Relaxed crystal structures

Cs5SnP3 (Pnma), relaxed in r2SCAN:
{"group": "Pnma", "cell": {"a": 14.756, "b": 6.053, "c": 16.132}, "sites": [["Cs", "4c", 0.5351, 0.25, 0.1416], ["Cs", "4c", 0.1138, 0.25, 0.8095], ["Cs", "4c", 0.2665, 0.25, 0.2117], ["Cs", "4c", 0.0583, 0.25, 0.0522], ["Cs", "4c", 0.349, 0.25, 0.942], ["Sn", "4c", 0.7624, 0.25, 0.9346], ["P", "4c", 0.598, 0.25, 0.913], ["P", "4c", 0.8709, 0.25, 0.8187], ["P", "4c", 0.8129, 0.25, 0.0791]]}

Rb5SnP3 (Pnma), relaxed in r2SCAN:
{"group": "Pnma", "cell": {"a": 15.912, "b": 5.473, "c": 15.201}, "sites": [["Rb", "4c", 0.5177, 0.25, 0.1231], ["Rb", "4c", 0.0851, 0.25, 0.8156], ["Rb", "4c", 0.2655, 0.25, 0.2361], ["Rb", "4c", 0.0646, 0.25, 0.0734], ["Rb", "4c", 0.3087, 0.25, 0.9404], ["Sn", "4c", 0.7794, 0.25, 0.9162], ["P", "4c", 0.625, 0.25, 0.9094], ["P", "4c", 0.8685, 0.25, 0.7833], ["P", "4c", 0.8487, 0.25, 0.0598]]}

Rb5SnP3 (Pnma), relaxed in r2SCANh:
{"group": "Pnma", "cell": {"a": 15.872, "b": 5.465, "c": 15.186}, "sites": [["Rb", "4c", 0.5179, 0.25, 0.1231], ["Rb", "4c", 0.085, 0.25, 0.8159], ["Rb", "4c", 0.2662, 0.25, 0.2359], ["Rb", "4c", 0.0644, 0.25, 0.0734], ["Rb", "4c", 0.3089, 0.25, 0.9402], ["Sn", "4c", 0.7792, 0.25, 0.9162], ["P", "4c", 0.625, 0.25, 0.9092], ["P", "4c", 0.8681, 0.25, 0.7836], ["P", "4c", 0.8483, 0.25, 0.0595]]}

Cs5SnP3 (P21/c), relaxed in r2SCAN:
{"group": "P2_1/n", "cell": {"a": 9.534, "b": 9.002, "c": 15.976, "beta": 90.22}, "sites": [["Cs", "4e", 0.0805, 0.1528, 0.4221], ["Cs", "4e", 0.0763, 0.18, 0.7402], ["Cs", "4e", 0.6801, 0.0002, 0.0878], ["Cs", "4e", 0.6391, 0.019, 0.4153], ["Cs", "4e", 0.6942, 0.035, 0.7564], ["Sn", "4e", 0.0672, 0.132, 0.0819], ["P", "4e", 0.0793, 0.8383, 0.0581], ["P", "4e", 0.3066, 0.2606, 0.0755], ["P", "4e", 0.9335, 0.1944, 0.2162]]}

Cs5SnP3 (C2/m), relaxed in r2SCAN:
{"group": "C2/m", "cell": {"a": 10.645, "b": 15.543, "c": 12.824, "beta": 133.89}, "sites": [["Cs", "4i", 0.2399, 0, 0.5624], ["Cs", "8j", 0.2389, 0.187, 0.3487], ["Cs", "8j", 0.2549, 0.1488, 0.8855], ["Sn", "4i", 0.2424, 0, 0.1302], ["P", "4i", 0.0181, 0, 0.1557], ["P", "8j", 0.4336, 0.1367, 0.2287]]}

Cs5SnP3 (P21/c), relaxed in r2SCAN:
{"group": "P2_1/a", "cell": {"a": 14.145, "b": 9.562, "c": 10.215, "beta": 99.54}, "sites": [["Cs", "4e", 0.3712, 0.078, 0.5281], ["Cs", "4e", 0.6822, 0.0782, 0.8694], ["Cs", "4e", 0.0802, 0.6857, 0.0916], ["Cs", "4e", 0.4136, 0.6583, 0.4257], ["Cs", "4e", 0.7296, 0.6805, 0.7539], ["Sn", "4e", 0.0462, 0.0707, 0.1717], ["P", "4e", 0.111, 0.0638, 0.9424], ["P", "4e", 1.0108, 0.3165, 0.2518], ["P", "4e", 0.1554, 0.9289, 0.3495]]}
